Relaxed structures from a DFT study of interstitial H near the interface of monoclinic HfO2(001) on amorphous SiO2

They can include metastable forms and reference structures, such as a clean host or a free molecule. Learned potentials proposed many of the starting structures, and made any amorphous part.

A periodic cell (HHf50O178Si39, charge +1), relaxed in r2SCAN:
268
Lattice="11.4649 0 0 0.1224 11.5557 0 0 0 26.6217" pbc="T T T"
O 0.529 4.083 0.042
O 10.485 1.838 0.097
O 2.873 8.646 0.086
O 7.93 8.839 0.109
O 3.446 11.321 0.081
O 1.164 6.731 0.192
O 6.142 4.17 0.291
O 2.766 2.297 0.496
O 9.646 5.295 0.54
O 0.58 9.313 0.506
O 7.442 0.257 0.611
O 5.452 7.019 0.747
Hf 5.667 11.41 0.699
Hf 3.543 6.79 0.959
Hf 9.991 9.021 0.979
Hf 0.771 2.235 1.22
Hf 7.748 4.493 1.24
Hf 9.112 0.79 1.398
Hf 4.721 3.198 1.384
Hf 2.402 10.102 1.547
Hf 0.134 5.586 1.586
O 3.606 4.902 1.74
Hf 6.819 7.987 1.682
O 1.188 0.318 1.769
O 8.301 2.689 1.802
O 5.858 9.732 1.888
O 10.63 7.357 1.997
O 5.468 1.449 2.351
O 10.126 10.692 2.391
O 0.911 3.775 2.538
O 7.745 6.165 2.461
O 3.29 8.357 2.56
O 10.808 1.75 2.736
O 8.612 8.67 2.721
O 6.288 4.022 2.816
O 1.682 6.278 2.813
O 3.86 10.971 2.766
O 3.542 2.857 3.224
O 10.332 5.122 3.235
O 8.134 0.559 3.278
O 1.246 9.739 3.267
O 5.883 7.581 3.494
Hf 0.21 0.006 3.652
Hf 7.142 2.297 3.686
Hf 2.617 4.621 3.698
Hf 9.494 6.973 3.712
Hf 4.835 9.355 3.747
Hf 3.97 1.057 4.026
Hf 1.772 7.937 4.128
Hf 8.665 10.304 4.096
Hf 10.857 3.356 4.154
Hf 6.317 5.689 4.175
O 1.935 0.788 4.404
O 8.852 3.041 4.501
O 4.319 5.392 4.473
O 6.653 10.03 4.456
O 11.228 7.56 4.561
O 5.863 1.317 5.029
O 10.547 10.554 5.041
O 1.31 3.639 5.098
O 8.222 5.931 5.116
O 3.648 8.251 5.156
O 11.149 1.471 5.335
O 4.371 10.729 5.344
O 6.598 3.783 5.384
O 2.062 6.081 5.413
O 8.949 8.389 5.373
O 3.594 2.048 5.902
O 1.362 8.977 5.918
O 8.278 11.303 5.924
O 10.497 4.382 5.962
O 5.956 6.592 6.053
Hf 1.591 1.738 6.284
Hf 8.478 4.057 6.347
Hf 10.851 8.621 6.341
Hf 6.279 10.962 6.295
Hf 3.926 6.358 6.377
Hf 9.904 0.418 6.706
Hf 5.316 2.75 6.714
Hf 3.107 9.655 6.741
Hf 0.773 5.064 6.785
Hf 7.701 7.347 6.788
O 2.14 11.448 7.042
O 8.97 2.237 7.129
O 4.364 4.532 7.139
O 6.716 9.125 7.101
O 11.317 6.857 7.234
O 10.881 10.278 7.642
O 6.211 1.049 7.656
O 1.653 3.353 7.712
O 8.576 5.652 7.773
O 4.004 7.957 7.766
O 0.1 1.291 7.949
O 4.781 10.521 7.932
O 7.015 3.627 7.995
O 2.444 5.919 8.042
O 9.351 8.193 8.035
O 8.824 0.081 8.519
O 4.277 2.429 8.545
O 2.003 9.297 8.505
O 11.154 4.708 8.626
O 6.664 7.033 8.685
Hf 7.912 1.873 8.9
Hf 5.666 8.807 8.94
Hf 1.088 11.112 8.875
Hf 3.32 4.207 8.974
Hf 10.233 6.514 9.068
Hf 4.705 0.595 9.285
Hf 0.163 2.893 9.37
Hf 7.101 5.205 9.432
Hf 2.492 7.556 9.45
Hf 9.379 9.833 9.351
O 2.709 0.241 9.678
O 7.394 9.527 9.73
O 9.638 2.439 9.87
O 5.093 4.891 9.862
O 0.528 7.105 9.923
O 11.258 10.122 10.204
O 6.593 0.836 10.252
O 2.026 3.17 10.308
O 8.962 5.387 10.413
O 4.426 7.73 10.396
O 0.462 0.989 10.544
O 7.333 3.292 10.536
O 5.138 10.228 10.514
O 2.824 5.599 10.64
O 9.687 7.916 10.735
O 4.32 1.611 11.085
O 2.108 8.849 11.107
O 8.968 10.954 11.137
O 11.255 3.871 11.264
Hf 2.314 1.202 11.529
O 6.713 6.117 11.523
Hf 9.217 3.627 11.589
Hf 4.709 5.924 11.622
Hf 7.063 10.449 11.602
Hf 0.115 8.258 11.708
Hf 6.137 2.192 11.789
Hf 10.751 11.535 11.824
Hf 3.849 9.47 11.898
Hf 1.556 4.587 12.03
Hf 8.42 7.022 12.358
O 7.538 8.752 12.384
O 3.033 11.148 12.379
O 5.009 3.847 12.491
O 1.46 6.891 12.579
O 11.011 9.842 12.72
O 9.643 1.652 12.794
O 7.207 0.663 12.884
O 2.535 2.884 12.855
O 4.004 7.732 13.022
O 0.695 0.661 13.147
O 7.608 3.07 13.053
O 9.361 4.929 13.1
O 5.465 10.494 13.09
O 10.485 7.074 13.181
O 3.292 5.401 13.276
Si 3.997 3.091 13.534
O 4.773 1.588 13.636
Si 8.253 1.701 13.639
Si 2.715 6.891 13.591
O 0.491 4.787 13.67
Si 10.596 5.584 13.937
Si 5.033 0.03 14.24
O 1.598 9.815 14.272
O 8.075 6.911 14.36
Si 0.83 11.286 14.456
O 3.888 3.541 15.049
O 2.299 7.39 15.09
O 3.942 10.997 15.099
O 10.788 11.035 15.06
O 8.21 1.667 15.269
O 6.141 0.222 15.397
O 10.41 5.391 15.546
Si 1.59 8.787 15.535
O 8.933 9.131 15.543
O 1.529 0.405 15.71
Si 8.235 7.665 15.747
O 11.502 8.636 15.946
Si 10.335 9.782 15.99
Si 6.906 1.362 16.221
Si 2.897 11.102 16.304
O 6.002 2.717 16.435
O 6.761 7.829 16.409
Si 4.611 3.543 16.465
O 2.428 9.581 16.698
O 4.821 5.126 16.818
O 9.045 6.931 16.987
Si 10.263 5.873 17.072
O 3.534 2.98 17.522
O 10.211 10.327 17.494
O 3.415 0.313 17.571
O 0.186 6.566 17.567
O 7.222 0.781 17.7
O 4.588 7.687 17.711
Si 4.165 6.153 17.849
Si 6.101 8.335 17.759
O 6.316 9.909 17.869
O 10.01 4.728 18.244
O 2.642 5.938 18.192
Si 3.066 1.682 18.363
O 1.494 1.714 18.689
Si 7.04 11.095 18.717
Si 1.194 6.378 18.797
Si 10.063 10.579 19.064
O 6.653 7.701 19.174
O 5.008 5.644 19.302
O 8.463 10.671 19.383
O 10.735 0.371 19.451
O 1.38 7.734 19.627
O 3.977 1.765 19.686
Si 10.712 4.391 19.697
O 0.66 5.192 19.748
Si 0.376 1.471 19.846
H 4.735 4.822 19.754
O 10.763 9.37 19.895
O 5.939 11.395 19.861
O 11.008 2.84 19.976
Si 6.243 6.524 20.15
O 7.415 5.486 20.361
O 1.825 10.155 20.444
Si 0.746 8.935 20.491
Si 4.815 0.804 20.677
O 9.816 4.872 20.963
O 1.184 1.026 21.2
O 5.841 1.76 21.469
O 5.446 6.872 21.501
O 3.679 0.019 21.552
Si 8.367 5.025 21.614
Si 2.193 11.26 21.592
O 5.237 4.257 21.875
O 0.569 8.487 22.038
O 7.744 3.615 22.161
Si 6.234 3.031 22.355
Si 5.028 5.719 22.592
O 8.302 6.215 22.726
O 1.713 10.62 23.019
O 3.534 5.835 23.095
Si 0.744 9.338 23.409
O 6.018 5.793 23.85
O 6.008 2.525 23.87
O 10.765 9.81 23.931
Si 7.39 6.608 24.038
O 10.109 0.696 24.321
O 1.671 4.72 24.337
O 7.07 8.16 24.271
O 11.244 2.97 24.403
O 8.267 10.392 24.484
O 3.51 1.433 24.575
Si 3.181 5.193 24.567
O 1.334 8.406 24.587
O 10.667 5.478 24.749
Si 9.793 10.757 24.794
Si 4.774 2.442 24.9
O 4.101 3.901 24.91
Si 0.31 4.353 25.06
Si 11.082 1.599 25.2
O 8.125 6.019 25.35
Si 7.255 9.42 25.308
O 1.113 1.04 25.653
O 3.445 6.248 25.696
O 5.925 10.208 25.717
Si 9.681 6.21 25.796
Si 2.743 1.084 25.97
O 10.131 7.723 25.995
Si 1.375 8.217 26.19
O 5.208 1.842 26.355
O 9.964 10.759 26.41

A periodic cell (HHf50O178Si39, charge -1), relaxed in r2SCAN:
268
Lattice="11.4649 0 0 0.1224 11.5557 0 0 0 26.6217" pbc="T T T"
O 10.496 1.84 0.102
O 0.548 4.08 0.051
O 2.886 8.639 0.093
O 7.947 8.833 0.116
O 3.453 11.313 0.085
O 1.172 6.736 0.203
O 6.152 4.154 0.294
O 2.784 2.286 0.514
O 9.67 5.294 0.547
O 0.596 9.314 0.505
O 7.46 0.255 0.616
Hf 5.688 11.4 0.666
O 5.456 7.005 0.782
Hf 3.54 6.777 0.971
Hf 10.004 9.021 0.975
Hf 0.785 2.236 1.219
Hf 7.76 4.499 1.228
Hf 9.131 0.791 1.397
Hf 4.729 3.186 1.374
Hf 2.413 10.099 1.548
Hf 0.146 5.586 1.584
O 3.614 4.888 1.75
Hf 6.83 7.993 1.679
O 1.196 0.316 1.772
O 8.316 2.696 1.796
O 5.859 9.733 1.884
O 10.646 7.362 2.004
O 5.482 1.45 2.356
O 10.14 10.697 2.399
O 0.926 3.776 2.544
O 7.762 6.171 2.458
O 3.302 8.365 2.571
O 10.823 1.755 2.739
O 8.624 8.677 2.723
O 6.307 4.032 2.815
O 1.704 6.284 2.81
O 3.862 10.974 2.778
O 3.561 2.859 3.237
O 10.352 5.13 3.244
O 8.154 0.57 3.281
O 1.256 9.743 3.272
O 5.911 7.595 3.508
Hf 0.226 0.012 3.655
Hf 7.154 2.306 3.68
Hf 2.635 4.624 3.698
Hf 9.509 6.982 3.712
Hf 4.849 9.363 3.748
Hf 3.987 1.059 4.029
Hf 1.787 7.941 4.132
Hf 8.681 10.313 4.096
Hf 10.874 3.361 4.158
Hf 6.334 5.696 4.172
O 1.948 0.799 4.406
O 6.667 10.051 4.449
O 8.866 3.053 4.496
O 4.335 5.409 4.464
O 11.241 7.57 4.562
O 5.88 1.327 5.029
O 10.563 10.561 5.045
O 1.327 3.644 5.103
O 8.238 5.938 5.114
O 3.663 8.259 5.158
O 11.163 1.479 5.338
O 4.387 10.736 5.347
O 6.612 3.792 5.381
O 2.075 6.088 5.409
O 8.963 8.399 5.371
O 3.611 2.044 5.912
O 1.378 8.979 5.922
O 8.295 11.306 5.927
O 10.513 4.383 5.967
O 5.972 6.591 6.058
Hf 1.605 1.746 6.291
Hf 8.492 4.065 6.347
Hf 10.863 8.63 6.346
Hf 6.294 10.973 6.298
Hf 3.939 6.368 6.377
Hf 9.92 0.424 6.714
Hf 5.333 2.759 6.717
Hf 3.121 9.664 6.747
Hf 0.79 5.072 6.792
Hf 7.716 7.357 6.79
O 2.151 11.456 7.037
O 8.979 2.243 7.12
O 4.367 4.536 7.121
O 6.725 9.133 7.09
O 11.327 6.862 7.226
O 10.898 10.285 7.644
O 6.225 1.058 7.651
O 1.673 3.359 7.718
O 8.594 5.661 7.766
O 4.021 7.965 7.763
O 4.794 10.53 7.932
O 0.115 1.302 7.953
O 7.032 3.638 7.99
O 2.459 5.932 8.031
O 9.366 8.205 8.03
O 8.845 0.095 8.521
O 2.026 9.316 8.508
O 4.308 2.452 8.553
O 11.181 4.721 8.629
O 6.698 7.055 8.684
Hf 7.929 1.887 8.905
Hf 5.684 8.822 8.946
Hf 1.106 11.13 8.887
Hf 3.339 4.227 8.976
Hf 10.245 6.527 9.075
Hf 4.712 0.608 9.291
Hf 0.183 2.906 9.387
Hf 7.126 5.22 9.437
Hf 9.397 9.842 9.367
Hf 2.511 7.57 9.458
O 2.715 0.279 9.669
O 7.405 9.555 9.721
O 5.112 4.94 9.819
O 9.655 2.459 9.856
O 0.543 7.122 9.91
O 6.61 0.85 10.241
O 11.281 10.145 10.204
O 2.054 3.189 10.321
O 8.993 5.387 10.396
O 4.45 7.752 10.384
O 7.352 3.305 10.534
O 5.15 10.246 10.512
O 0.477 1.01 10.557
O 2.842 5.621 10.619
O 9.701 7.935 10.723
O 4.337 1.593 11.086
O 2.13 8.852 11.104
O 8.985 10.96 11.138
O 11.275 3.87 11.268
O 6.739 6.128 11.511
Hf 2.326 1.234 11.561
Hf 9.233 3.629 11.601
Hf 4.728 5.939 11.613
Hf 7.068 10.476 11.612
Hf 0.132 8.262 11.713
Hf 6.154 2.191 11.792
Hf 10.773 11.542 11.848
Hf 3.872 9.489 11.91
Hf 1.585 4.606 12.047
O 3.017 11.152 12.345
O 5.018 3.866 12.37
Hf 8.426 7.046 12.393
O 7.524 8.771 12.371
O 1.479 6.891 12.563
O 10.996 9.83 12.703
O 9.658 1.675 12.776
O 7.243 0.667 12.859
O 2.584 2.917 12.895
O 4.031 7.734 12.999
O 7.621 3.068 13.06
O 9.365 4.947 13.092
O 5.442 10.541 13.09
O 0.71 0.665 13.158
O 3.305 5.424 13.23
O 10.499 7.077 13.162
Si 4.075 3.159 13.527
O 4.81 1.631 13.622
Si 8.274 1.698 13.65
Si 2.734 6.912 13.586
O 0.492 4.795 13.657
Si 10.602 5.596 13.943
Si 5.018 0.066 14.275
O 1.609 9.83 14.252
O 8.1 6.964 14.364
Si 0.861 11.304 14.495
O 4.255 3.802 14.939
O 10.796 11.033 15.039
O 2.308 7.42 15.06
O 3.912 11.111 15.13
O 8.267 1.619 15.264
O 6.195 0.212 15.353
O 10.412 5.405 15.536
Si 1.635 8.828 15.546
O 8.968 9.139 15.592
O 1.519 0.42 15.741
Si 8.231 7.689 15.789
O 11.544 8.668 15.959
Si 10.371 9.806 16.028
Si 6.95 1.323 16.238
O 6.119 2.696 16.44
O 6.758 7.85 16.407
Si 2.915 11.188 16.424
Si 4.688 3.493 16.464
O 2.474 9.613 16.684
O 4.868 4.989 17.044
O 9.027 6.904 16.989
O 3.496 2.661 17.064
Si 10.251 5.856 17.083
O 10.271 10.386 17.518
O 0.143 6.573 17.587
O 4.542 7.595 17.62
O 3.373 0.338 17.701
O 7.261 0.667 17.679
Si 6.012 8.275 17.762
O 6.158 9.872 17.837
Si 4.172 6.059 18.026
O 2.584 5.912 18.108
O 9.998 4.669 18.194
Si 2.842 1.889 18.414
O 1.313 1.149 18.636
Si 6.962 10.995 18.687
Si 1.192 6.331 18.789
H 2.288 3.194 18.922
Si 9.978 10.49 19.098
O 6.607 7.694 19.177
O 8.365 10.446 19.311
O 4.845 5.75 19.462
O 4.005 1.798 19.602
O 1.379 7.676 19.649
O 10.475 0.296 19.683
Si 10.698 4.32 19.654
Si 0.267 1.318 19.831
O 0.595 5.186 19.753
O 11.022 2.772 19.872
O 10.715 9.253 19.864
O 5.942 11.379 19.867
Si 6.119 6.477 20.119
O 7.36 5.474 20.331
O 1.749 10.111 20.441
Si 0.706 8.872 20.477
Si 4.761 0.817 20.585
O 9.763 4.769 20.908
O 1.069 0.977 21.24
O 3.618 0.017 21.469
O 5.768 1.702 21.503
Si 8.308 4.967 21.539
Si 2.147 11.244 21.544
O 5.559 6.879 21.601
O 5.214 4.218 22.003
O 0.521 8.454 22.046
O 7.716 3.549 22.115
Si 6.207 2.979 22.341
Si 5.058 5.712 22.609
O 8.302 6.113 22.723
O 1.728 10.584 23.006
O 3.56 5.859 23.137
Si 0.756 9.319 23.389
O 6.048 2.471 23.89
O 6.005 5.788 23.925
Si 7.404 6.555 24.014
O 10.792 9.8 23.966
O 10.123 0.695 24.332
O 7.143 8.128 24.266
O 11.245 2.979 24.416
O 1.711 4.687 24.357
O 8.288 10.391 24.498
O 3.524 1.421 24.584
Si 3.222 5.176 24.572
O 1.345 8.39 24.585
O 10.712 5.494 24.764
Si 9.816 10.754 24.8
Si 4.803 2.421 24.889
O 4.126 3.878 24.953
Si 0.34 4.354 25.061
Si 11.094 1.604 25.2
Si 7.285 9.387 25.29
O 8.15 5.998 25.354
O 1.125 1.058 25.673
O 3.45 6.21 25.736
O 5.952 10.175 25.714
Si 9.698 6.206 25.793
Si 2.76 1.083 25.972
O 10.143 7.72 26.008
Si 1.388 8.216 26.183
O 5.218 1.817 26.361
O 9.976 10.765 26.423

A periodic cell (HHf50O178Si39, charge -1), relaxed in r2SCAN:
268
Lattice="11.4649 0 0 0.1224 11.5557 0 0 0 26.6217" pbc="T T T"
O 0.576 4.081 0.035
O 2.891 8.645 0.02
O 10.543 1.822 0.086
O 7.971 8.875 0.118
O 3.473 11.333 0.102
O 1.23 6.727 0.199
O 6.17 4.198 0.304
O 2.834 2.311 0.497
O 9.671 5.292 0.498
O 0.611 9.308 0.505
O 7.481 0.24 0.652
O 5.502 7.056 0.681
Hf 5.695 11.434 0.707
Hf 3.595 6.778 0.827
Hf 10.012 9.021 0.969
Hf 0.827 2.23 1.197
Hf 7.791 4.5 1.223
Hf 4.742 3.206 1.341
Hf 9.158 0.792 1.391
Hf 2.428 10.092 1.515
Hf 0.151 5.58 1.561
O 3.631 4.934 1.73
Hf 6.845 8.002 1.661
O 1.213 0.31 1.765
O 8.33 2.691 1.797
O 5.879 9.733 1.904
O 10.65 7.353 1.998
O 5.49 1.468 2.364
O 7.767 6.175 2.443
O 10.152 10.693 2.401
O 0.928 3.773 2.525
O 3.296 8.353 2.527
O 10.842 1.75 2.728
O 8.635 8.673 2.726
O 6.322 4.031 2.819
O 1.649 6.264 2.846
O 3.874 10.973 2.768
O 3.548 2.861 3.202
O 10.33 5.109 3.211
O 8.166 0.566 3.289
O 1.267 9.739 3.26
O 5.888 7.571 3.47
Hf 0.229 0.001 3.639
Hf 7.155 2.3 3.674
Hf 2.634 4.628 3.676
Hf 9.51 6.969 3.698
Hf 4.843 9.348 3.729
Hf 3.984 1.067 4.011
Hf 10.873 3.356 4.135
Hf 1.782 7.935 4.106
Hf 8.678 10.308 4.091
Hf 6.327 5.691 4.155
O 1.949 0.794 4.4
O 8.868 3.042 4.5
O 4.332 5.384 4.478
O 6.663 10.022 4.46
O 11.235 7.56 4.564
O 5.873 1.317 5.028
O 10.557 10.554 5.044
O 1.318 3.642 5.086
O 8.226 5.929 5.103
O 3.652 8.247 5.143
O 11.158 1.471 5.335
O 4.378 10.723 5.343
O 6.609 3.781 5.386
O 2.075 6.082 5.425
O 8.958 8.386 5.379
O 3.602 2.056 5.893
O 1.369 8.974 5.913
O 8.284 11.299 5.928
O 10.506 4.388 5.95
O 5.964 6.6 6.043
Hf 1.598 1.739 6.276
Hf 8.489 4.057 6.337
Hf 10.859 8.618 6.34
Hf 6.282 10.959 6.289
Hf 3.935 6.357 6.373
Hf 9.91 0.418 6.703
Hf 5.323 2.752 6.709
Hf 3.109 9.653 6.732
Hf 0.779 5.066 6.778
Hf 7.705 7.348 6.781
O 2.137 11.447 7.037
O 8.972 2.237 7.131
O 4.374 4.538 7.147
O 6.718 9.126 7.106
O 11.32 6.858 7.24
O 10.882 10.277 7.644
O 6.21 1.05 7.654
O 1.653 3.354 7.702
O 8.573 5.657 7.758
O 4.003 7.959 7.76
O 4.78 10.521 7.932
O 0.099 1.29 7.951
O 7.018 3.627 7.996
O 9.351 8.193 8.045
O 2.447 5.917 8.053
O 8.823 0.079 8.521
O 4.274 2.43 8.537
O 2.004 9.297 8.507
O 11.15 4.705 8.62
O 6.659 7.031 8.685
Hf 7.905 1.87 8.902
Hf 5.662 8.806 8.943
Hf 1.08 11.11 8.876
Hf 3.318 4.209 8.98
Hf 10.224 6.511 9.075
Hf 4.697 0.598 9.281
Hf 0.154 2.894 9.368
Hf 7.091 5.204 9.431
Hf 9.373 9.832 9.362
Hf 2.483 7.556 9.459
O 2.699 0.253 9.663
O 7.385 9.533 9.735
O 9.629 2.43 9.871
O 5.085 4.886 9.877
O 0.52 7.096 9.934
O 11.251 10.122 10.211
O 6.581 0.837 10.255
O 2.012 3.175 10.297
O 8.954 5.357 10.378
O 4.419 7.731 10.395
O 7.318 3.287 10.536
O 5.125 10.23 10.515
O 0.449 0.985 10.55
O 2.819 5.599 10.656
O 9.677 7.902 10.751
O 4.305 1.62 11.07
O 2.097 8.833 11.117
O 8.96 10.955 11.147
O 11.241 3.864 11.263
Hf 2.302 1.205 11.526
O 6.704 6.114 11.536
Hf 9.198 3.621 11.586
Hf 4.694 5.915 11.65
Hf 7.046 10.464 11.609
Hf 0.093 8.245 11.729
Hf 6.115 2.196 11.801
Hf 10.744 11.535 11.847
Hf 3.844 9.461 11.904
Hf 1.536 4.591 12.044
O 3.008 11.137 12.349
Hf 8.379 7.032 12.424
O 7.504 8.766 12.388
O 4.987 3.853 12.516
O 1.44 6.881 12.597
O 10.995 9.834 12.725
O 9.623 1.651 12.816
O 2.519 2.886 12.833
O 7.194 0.672 12.885
O 7.595 3.076 13.048
O 3.991 7.711 13.013
O 9.325 4.951 13.07
O 5.439 10.504 13.094
O 0.689 0.665 13.157
O 10.453 7.078 13.221
O 3.264 5.396 13.299
O 4.767 1.59 13.607
Si 3.967 3.085 13.557
Si 2.696 6.892 13.617
Si 8.23 1.711 13.665
O 0.448 4.78 13.667
Si 10.553 5.571 13.951
Si 5.024 0.044 14.254
O 1.585 9.842 14.296
O 7.987 6.92 14.393
Si 0.835 11.317 14.492
O 3.777 3.454 15.073
O 2.283 7.43 15.091
O 3.916 11.057 15.104
O 10.794 11.071 15.09
O 8.164 1.7 15.288
O 6.138 0.238 15.393
O 9.014 9.113 15.369
O 10.31 5.322 15.533
Si 1.607 8.829 15.579
O 1.528 0.447 15.73
Si 8.237 7.727 15.758
O 11.534 8.704 16.04
Si 10.32 9.8 15.995
Si 6.842 1.406 16.25
Si 2.905 11.163 16.346
O 5.928 2.753 16.392
Si 4.529 3.591 16.488
O 6.847 8.088 16.473
O 4.699 5.184 16.683
O 2.459 9.631 16.715
O 9.096 6.986 16.95
Si 10.251 5.854 17.063
O 0.25 6.438 17.446
O 9.988 10.291 17.48
O 3.395 0.386 17.604
O 3.489 3.018 17.569
O 7.122 0.837 17.728
O 4.633 7.725 17.656
Si 4.282 6.16 17.92
Si 6.101 8.412 17.858
O 6.136 10.008 18.063
O 2.716 6.048 18.232
O 9.951 4.762 18.256
Si 2.989 1.742 18.423
O 1.389 1.729 18.648
Si 1.217 6.298 18.737
Si 6.896 11.222 18.835
O 5.201 5.605 19.122
Si 9.901 10.579 19.06
O 6.733 7.731 19.193
O 10.653 0.341 19.352
O 8.336 10.767 19.44
O 0.71 5.049 19.622
O 1.119 7.645 19.602
Si 10.687 4.399 19.701
Si 0.258 1.463 19.791
O 3.778 1.794 19.799
O 10.866 2.816 19.947
O 10.534 9.333 19.889
O 5.78 0.133 20.004
Si 6.278 6.41 20.027
O 7.561 5.515 20.352
O 1.563 10.068 20.386
Si 0.507 8.843 20.463
Si 4.587 0.861 20.857
O 9.934 4.992 20.998
O 1.025 0.967 21.15
H 7.339 1.986 21.426
O 5.489 6.758 21.403
O 3.585 11.362 21.425
Si 1.993 11.165 21.508
Si 8.459 5.15 21.672
O 5.523 4.127 21.88
O 5.15 1.717 22.042
O 0.371 8.402 22.026
Si 6.501 2.821 22.323
O 7.921 3.9 22.498
Si 5.183 5.569 22.477
O 8.411 6.477 22.669
O 3.662 5.624 22.999
O 1.526 10.557 22.962
Si 0.611 9.261 23.376
O 6.07 5.89 23.799
O 6.327 2.479 23.983
Si 7.44 6.689 23.957
O 10.65 9.718 23.967
O 10.216 0.664 24.31
O 1.784 4.619 24.344
O 7.107 8.234 24.288
O 11.262 2.987 24.402
Si 3.323 5.073 24.48
O 8.238 10.517 24.549
O 3.653 1.378 24.575
O 1.274 8.373 24.561
O 10.787 5.519 24.748
Si 4.976 2.37 24.825
Si 9.791 10.776 24.809
O 4.242 3.812 24.918
Si 0.392 4.353 25.039
Si 11.15 1.607 25.182
O 8.187 6.075 25.278
Si 7.266 9.465 25.319
O 3.514 6.166 25.616
O 1.199 1.102 25.65
Si 9.724 6.215 25.745
O 5.923 10.215 25.762
Si 2.844 1.111 25.947
O 10.192 7.717 26.021
Si 1.375 8.21 26.161
O 5.281 1.817 26.373
O 9.996 10.775 26.427
